Relaxed point defects in Rh2MgGa (Fm-3m)

Each is one defect in a periodic cell, named by the atoms that it adds and removes. Nearby atoms may have rearranged, and its site needn't be the most stable one. Unless it was free, the lattice is the bulk crystal's, which may come from another functional.

One Ga vacancy (Ga15Mg16Rh32), relaxed in r2SCAN:
63
Lattice="-6.0546 6.0546 -6.0546 6.0546 6.0546 -6.0546 6.0546 -6.0546 -6.0546" pbc="T T T"
Rh 4.538 4.538 -13.626
Ga 3.027 0.005 -12.104
Ga 0.005 3.027 -12.104
Mg 3.027 3.027 -12.067
Ga 6.05 3.027 -12.104
Ga 3.027 6.05 -12.104
Rh 1.503 1.503 -10.606
Rh 4.551 1.503 -10.606
Rh 7.572 1.517 -10.593
Rh 1.503 4.551 -10.606
Rh 4.551 4.551 -10.606
Rh 1.517 7.572 -10.593
Ga 0.005 0.005 -9.082
Mg 3.027 0.042 -9.082
Ga 6.05 0.005 -9.082
Mg 9.082 0 -9.082
Mg 0.042 3.027 -9.082
Mg 6.012 3.027 -9.082
Ga 0.005 6.05 -9.082
Mg 3.027 6.012 -9.082
Ga 6.05 6.05 -9.082
Mg 0 9.082 -9.082
Rh 1.517 -1.517 -7.571
Rh 4.538 -1.517 -7.571
Rh 7.571 -1.517 -7.572
Rh -1.517 1.517 -7.571
Rh 1.503 1.503 -7.558
Rh 4.551 1.503 -7.558
Rh 7.572 1.517 -7.571
Rh -1.517 4.538 -7.571
Rh 1.503 4.551 -7.558
Rh 4.551 4.551 -7.558
Rh -1.517 7.571 -7.572
Rh 1.517 7.572 -7.571
Mg 3.027 -3.027 -6.055
Mg 0 0 -6.055
Ga 3.027 0.005 -6.059
Mg 6.055 0 -6.055
Mg -3.027 3.027 -6.055
Ga 0.005 3.027 -6.059
Mg 3.027 3.027 -6.097
Ga 6.05 3.027 -6.059
Ga 3.027 6.05 -6.059
Mg 0 6.055 -6.055
Rh 4.537 -4.538 -4.538
Rh 1.517 -1.517 -4.538
Rh 4.537 -1.517 -4.538
Rh -1.517 1.517 -4.538
Rh 1.517 1.517 -4.537
Rh 4.538 1.517 -4.537
Rh -4.538 4.537 -4.538
Rh -1.517 4.537 -4.538
Rh 1.517 4.538 -4.537
Rh 4.538 4.538 -4.537
Ga 3.027 -3.027 -3.027
Mg 3.027 0 -3.027
Ga -3.027 3.027 -3.027
Mg 0 3.027 -3.027
Ga 3.027 3.027 -3.027
Rh 1.517 -1.517 -1.517
Rh -1.517 1.517 -1.517
Rh 1.517 1.517 -1.517
Mg 0 0 0
